Relaxed surfaces of TaNb3C4 (Cmmm)

Miller indices refer to the conventional cell with roughly a = 6.4 Å, b = 9.0 Å, c = 3.2 Å. A slab's termination, or an adsorbate's site, needn't be the most stable one. Unless it was free, the lattice is the bulk crystal's, which may come from another functional.

A (010) slab (12 C, 9 Nb and 3 Ta atoms), relaxed in r2SCAN with the first 8 atoms held:
24
Lattice="3.1667 0 0 0 6.3306 0 0 0 26.1066" pbc="T T F"
Nb 1.583 1.583 11.941
C 0 3.165 11.927
Nb 1.583 4.748 11.941
C 0 0 11.956
Ta 0 0 14.18
C 1.583 1.563 14.18
Nb 0 3.165 14.18
C 1.583 4.767 14.18
C 0 0 7.421
C 0 3.165 7.45
Nb 1.583 1.578 7.608
Nb 1.583 4.753 7.608
Nb 0 0 9.742
C 1.583 1.601 9.684
Ta 0 3.165 9.747
C 1.583 4.73 9.684
C 0 0 16.419
Nb 1.583 1.547 16.379
Nb 1.583 4.784 16.379
C 0 3.165 16.453
Nb 0 0 18.512
Ta 0 3.165 18.51
C 1.583 1.603 18.701
C 1.583 4.728 18.701

A (201) slab (20 C, 15 Nb and 5 Ta atoms), relaxed in r2SCAN:
40
Lattice="6.3316 0 0 0.0007 6.3316 0 0 0 23.8823" pbc="T T F"
C 1.594 1.593 7.443
C 4.733 1.595 7.404
C 1.595 4.733 7.404
C 4.735 4.734 7.409
Ta 3.166 3.166 7.605
Nb 6.326 3.167 7.593
Nb 3.167 6.325 7.593
Nb 6.327 6.326 7.593
C 0.011 0.011 9.719
C 3.155 0.008 9.691
Nb 4.779 1.548 9.705
Ta 1.557 1.557 9.714
C 0.008 3.155 9.691
C 3.157 3.156 9.675
Nb 1.548 4.779 9.705
Nb 4.779 4.778 9.707
Ta 0 0 11.941
Nb 3.166 0 11.941
C 1.582 1.582 11.927
C 4.75 1.582 11.941
Nb 0 3.166 11.941
Nb 3.166 3.166 11.941
C 1.582 4.75 11.941
C 4.75 4.749 11.956
Nb 1.553 1.553 14.175
Nb 4.784 1.553 14.177
C 3.176 3.175 14.207
C 6.324 3.177 14.191
Nb 1.554 4.784 14.177
Ta 4.775 4.775 14.168
C 3.178 6.324 14.191
C 6.322 6.321 14.163
Nb 0.005 0.005 16.289
Nb 3.165 0.006 16.29
Nb 0.006 3.165 16.29
Ta 3.166 3.166 16.278
C 4.739 4.738 16.439
C 1.597 1.597 16.474
C 4.737 1.598 16.478
C 1.599 4.737 16.478
